Relaxed structures from a DFT study of CCCHO adsorbed on Mo(110)

They can include metastable forms and reference structures, such as a clean host or a free molecule. Learned potentials proposed many of the starting structures, and made any amorphous part.

A slab (C3HMo64O), relaxed in rev-vdW-DF2 with the first 32 atoms held:
69
Lattice="10.9074 0 0 -3.6358 10.2836 0 0 0 22.5" pbc="T T F"
Mo 0 0 6
Mo 2.727 0 6
Mo 5.454 0 6
Mo 8.181 0 6
Mo -0.909 2.571 6
Mo 1.818 2.571 6
Mo 4.545 2.571 6
Mo 7.272 2.571 6
Mo -1.818 5.142 6
Mo 0.909 5.142 6
Mo 3.636 5.142 6
Mo 6.363 5.142 6
Mo -2.727 7.713 6
Mo 0 7.713 6
Mo 2.727 7.713 6
Mo 5.454 7.713 6
Mo 0.909 1.285 8.226
Mo 3.636 1.285 8.226
Mo 6.363 1.285 8.226
Mo 9.089 1.285 8.226
Mo 0 3.856 8.226
Mo 2.727 3.856 8.226
Mo 5.454 3.856 8.226
Mo 8.181 3.856 8.226
Mo -0.909 6.427 8.226
Mo 1.818 6.427 8.226
Mo 4.545 6.427 8.226
Mo 7.272 6.427 8.226
Mo -1.818 8.998 8.226
Mo 0.909 8.998 8.226
Mo 3.636 8.998 8.226
Mo 6.363 8.998 8.226
Mo 3.645 5.187 10.427
Mo 2.729 7.748 10.424
Mo 2.717 0.012 10.486
Mo 5.438 0.012 10.461
Mo 8.176 0.003 10.464
Mo 1.817 2.562 10.497
Mo 4.553 2.574 10.459
Mo 7.272 2.565 10.456
Mo 9.993 2.558 10.451
Mo -1.814 5.135 10.463
Mo 0.927 5.134 10.474
Mo 6.368 5.139 10.459
Mo -2.721 7.708 10.468
Mo 0.012 7.71 10.465
Mo 5.461 7.717 10.466
Mo 7.255 10.274 10.457
Mo 6.319 1.288 12.6
Mo 9.097 1.276 12.606
Mo 2.853 3.828 12.605
Mo 5.49 3.836 12.607
Mo 8.186 3.839 12.601
Mo -0.969 6.433 12.615
Mo 4.542 6.434 12.566
Mo 7.266 6.409 12.614
Mo -1.832 8.945 12.584
Mo 0.883 8.968 12.611
Mo 3.61 8.977 12.586
Mo 6.345 8.998 12.592
Mo 3.642 1.194 12.721
Mo 0.854 1.269 12.668
Mo -0.052 3.839 12.673
Mo 1.786 6.422 12.689
C 1.447 4.909 13.975
C 1.412 3.557 14.271
O 2.267 1.31 14.352
C 2.441 2.655 14.642
H 3.15 2.858 15.452

A slab (C3HMo64O), relaxed in rev-vdW-DF2 with the first 32 atoms held:
69
Lattice="10.9074 0 0 -3.6358 10.2836 0 0 0 22.5" pbc="T T F"
Mo 0 0 6
Mo 2.727 0 6
Mo 5.454 0 6
Mo 8.181 0 6
Mo -0.909 2.571 6
Mo 1.818 2.571 6
Mo 4.545 2.571 6
Mo 7.272 2.571 6
Mo -1.818 5.142 6
Mo 0.909 5.142 6
Mo 3.636 5.142 6
Mo 6.363 5.142 6
Mo -2.727 7.713 6
Mo 0 7.713 6
Mo 2.727 7.713 6
Mo 5.454 7.713 6
Mo 0.909 1.285 8.226
Mo 3.636 1.285 8.226
Mo 6.363 1.285 8.226
Mo 9.089 1.285 8.226
Mo 0 3.856 8.226
Mo 2.727 3.856 8.226
Mo 5.454 3.856 8.226
Mo 8.181 3.856 8.226
Mo -0.909 6.427 8.226
Mo 1.818 6.427 8.226
Mo 4.545 6.427 8.226
Mo 7.272 6.427 8.226
Mo -1.818 8.998 8.226
Mo 0.909 8.998 8.226
Mo 3.636 8.998 8.226
Mo 6.363 8.998 8.226
Mo 0.008 0.029 10.438
Mo -0.896 2.586 10.441
Mo -0.003 7.709 10.444
Mo 2.712 7.696 10.44
Mo 2.732 0.001 10.452
Mo 5.452 0.01 10.457
Mo 1.828 2.579 10.47
Mo 4.553 2.57 10.461
Mo 7.287 2.555 10.479
Mo 0.9 5.138 10.46
Mo 3.623 5.135 10.46
Mo 6.353 5.139 10.483
Mo 9.088 5.135 10.459
Mo 5.452 7.711 10.483
Mo 8.178 7.714 10.471
Mo 4.569 10.28 10.495
Mo 0.889 1.292 12.571
Mo 3.665 1.274 12.603
Mo -0.023 3.826 12.598
Mo 5.486 3.833 12.598
Mo 8.186 3.826 12.613
Mo 2.744 3.878 12.588
Mo -0.901 6.418 12.617
Mo 1.774 6.41 12.588
Mo 3.489 8.944 12.615
Mo -1.777 9 12.59
Mo 0.876 8.988 12.609
Mo 6.297 1.283 12.654
Mo 9.079 1.255 12.687
Mo 7.355 6.365 12.714
Mo 4.535 6.473 12.68
Mo 6.499 9.025 12.687
C 6.034 7.328 13.957
O 7.789 0.289 14.112
C 4.995 8.276 14.123
C 5.191 9.662 14.502
H 5.689 9.96 15.432

A slab (C3HMo64O), relaxed in rev-vdW-DF2 with the first 32 atoms held:
69
Lattice="10.9074 0 0 -3.6358 10.2836 0 0 0 22.5" pbc="T T F"
Mo 0 0 6
Mo 2.727 0 6
Mo 5.454 0 6
Mo 8.181 0 6
Mo -0.909 2.571 6
Mo 1.818 2.571 6
Mo 4.545 2.571 6
Mo 7.272 2.571 6
Mo -1.818 5.142 6
Mo 0.909 5.142 6
Mo 3.636 5.142 6
Mo 6.363 5.142 6
Mo -2.727 7.713 6
Mo 0 7.713 6
Mo 2.727 7.713 6
Mo 5.454 7.713 6
Mo 0.909 1.285 8.226
Mo 3.636 1.285 8.226
Mo 6.363 1.285 8.226
Mo 9.089 1.285 8.226
Mo 0 3.856 8.226
Mo 2.727 3.856 8.226
Mo 5.454 3.856 8.226
Mo 8.181 3.856 8.226
Mo -0.909 6.427 8.226
Mo 1.818 6.427 8.226
Mo 4.545 6.427 8.226
Mo 7.272 6.427 8.226
Mo -1.818 8.998 8.226
Mo 0.909 8.998 8.226
Mo 3.636 8.998 8.226
Mo 6.363 8.998 8.226
Mo 8.199 0.022 10.442
Mo 1.818 2.533 10.428
Mo 0.895 5.095 10.436
Mo 4.536 2.572 10.465
Mo 7.262 2.579 10.469
Mo 9.993 2.568 10.467
Mo 3.623 5.147 10.472
Mo 9.08 5.144 10.459
Mo 6.344 5.154 10.475
Mo -2.725 7.714 10.457
Mo -0.009 7.72 10.459
Mo 2.731 7.724 10.483
Mo 5.462 7.726 10.452
Mo -3.627 10.277 10.465
Mo -0.889 10.267 10.468
Mo 1.827 10.272 10.485
Mo 0.935 1.304 12.588
Mo 3.673 1.281 12.613
Mo 6.373 1.347 12.586
Mo 9.117 1.287 12.582
Mo -0.008 3.841 12.573
Mo 5.498 3.847 12.623
Mo 8.184 3.87 12.613
Mo -0.942 6.44 12.618
Mo 1.662 6.433 12.554
Mo 7.254 6.442 12.603
Mo -1.765 8.983 12.609
Mo 3.69 9.029 12.637
Mo 6.375 9.004 12.598
Mo 2.761 3.838 12.682
Mo 4.569 6.43 12.687
Mo 0.919 9.053 12.746
C 3.078 5.354 13.996
C 2.876 6.659 14.304
O 2.434 8.99 14.383
C 3.228 7.939 14.756
H 3.904 8.142 15.592

A slab (C3HMo64O), relaxed in rev-vdW-DF2 with the first 32 atoms held:
69
Lattice="10.9074 0 0 -3.6358 10.2836 0 0 0 22.5" pbc="T T F"
Mo 0 0 6
Mo 2.727 0 6
Mo 5.454 0 6
Mo 8.181 0 6
Mo -0.909 2.571 6
Mo 1.818 2.571 6
Mo 4.545 2.571 6
Mo 7.272 2.571 6
Mo -1.818 5.142 6
Mo 0.909 5.142 6
Mo 3.636 5.142 6
Mo 6.363 5.142 6
Mo -2.727 7.713 6
Mo 0 7.713 6
Mo 2.727 7.713 6
Mo 5.454 7.713 6
Mo 0.909 1.285 8.226
Mo 3.636 1.285 8.226
Mo 6.363 1.285 8.226
Mo 9.089 1.285 8.226
Mo 0 3.856 8.226
Mo 2.727 3.856 8.226
Mo 5.454 3.856 8.226
Mo 8.181 3.856 8.226
Mo -0.909 6.427 8.226
Mo 1.818 6.427 8.226
Mo 4.545 6.427 8.226
Mo 7.272 6.427 8.226
Mo -1.818 8.998 8.226
Mo 0.909 8.998 8.226
Mo 3.636 8.998 8.226
Mo 6.363 8.998 8.226
Mo 4.553 2.592 10.439
Mo 8.168 7.696 10.439
Mo 7.255 10.243 10.42
Mo 5.444 0.001 10.465
Mo 8.174 0.003 10.462
Mo -0.903 2.574 10.469
Mo 1.829 2.58 10.463
Mo 7.273 2.574 10.453
Mo -1.809 5.146 10.471
Mo 0.914 5.149 10.478
Mo 6.37 5.139 10.468
Mo 3.652 5.158 10.458
Mo -0.012 7.729 10.484
Mo 2.718 7.719 10.459
Mo 5.446 7.707 10.468
Mo -0.929 10.275 10.478
Mo 0.792 1.295 12.571
Mo 6.367 1.314 12.617
Mo 9.045 1.28 12.592
Mo 2.744 3.87 12.63
Mo 5.478 3.861 12.597
Mo 8.206 3.863 12.611
Mo -0.906 6.448 12.613
Mo 4.534 6.413 12.586
Mo 1.782 6.463 12.612
Mo 7.282 6.45 12.608
Mo 3.613 9.005 12.598
Mo 6.412 8.99 12.583
Mo 3.751 1.295 12.652
Mo -1.846 9.029 12.686
Mo 0.985 8.974 12.677
Mo -0.026 3.914 12.757
C 1.317 2.893 13.986
O -0.48 9.911 14.127
C 2.104 1.768 14.199
C 3.088 0.922 14.727
H 3.702 1.033 15.622

A slab (C3HMo64O), relaxed in rev-vdW-DF2 with the first 32 atoms held:
69
Lattice="10.9074 0 0 -3.6358 10.2836 0 0 0 22.5" pbc="T T F"
Mo 0 0 6
Mo 2.727 0 6
Mo 5.454 0 6
Mo 8.181 0 6
Mo -0.909 2.571 6
Mo 1.818 2.571 6
Mo 4.545 2.571 6
Mo 7.272 2.571 6
Mo -1.818 5.142 6
Mo 0.909 5.142 6
Mo 3.636 5.142 6
Mo 6.363 5.142 6
Mo -2.727 7.713 6
Mo 0 7.713 6
Mo 2.727 7.713 6
Mo 5.454 7.713 6
Mo 0.909 1.285 8.226
Mo 3.636 1.285 8.226
Mo 6.363 1.285 8.226
Mo 9.089 1.285 8.226
Mo 0 3.856 8.226
Mo 2.727 3.856 8.226
Mo 5.454 3.856 8.226
Mo 8.181 3.856 8.226
Mo -0.909 6.427 8.226
Mo 1.818 6.427 8.226
Mo 4.545 6.427 8.226
Mo 7.272 6.427 8.226
Mo -1.818 8.998 8.226
Mo 0.909 8.998 8.226
Mo 3.636 8.998 8.226
Mo 6.363 8.998 8.226
Mo 5.442 0.004 10.441
Mo 1.801 2.535 10.428
Mo 7.267 2.571 10.447
Mo 3.616 5.123 10.439
Mo 6.385 5.131 10.437
Mo 4.531 2.571 10.467
Mo 9.997 2.571 10.473
Mo -1.81 5.149 10.452
Mo 0.916 5.123 10.47
Mo -2.728 7.723 10.471
Mo 0.007 7.714 10.474
Mo 2.731 7.711 10.502
Mo 5.468 7.725 10.478
Mo -3.634 10.277 10.469
Mo -0.913 10.28 10.456
Mo 4.545 10.282 10.478
Mo 0.927 1.287 12.598
Mo 3.633 1.303 12.597
Mo 6.375 1.286 12.605
Mo 9.112 1.328 12.57
Mo 5.529 3.824 12.616
Mo 0.019 3.881 12.59
Mo 8.167 3.885 12.608
Mo 4.697 6.294 12.571
Mo -0.882 6.448 12.611
Mo 7.338 6.393 12.626
Mo -1.873 9.007 12.611
Mo 0.892 9.062 12.616
Mo 2.725 3.882 12.685
Mo 1.806 6.563 12.715
Mo 6.333 8.931 12.703
Mo 3.56 9.124 12.655
C 3.186 5.358 13.994
C 3.391 6.688 14.306
O 4.758 8.711 14.339
C 4.602 7.368 14.626
H 5.279 6.978 15.396
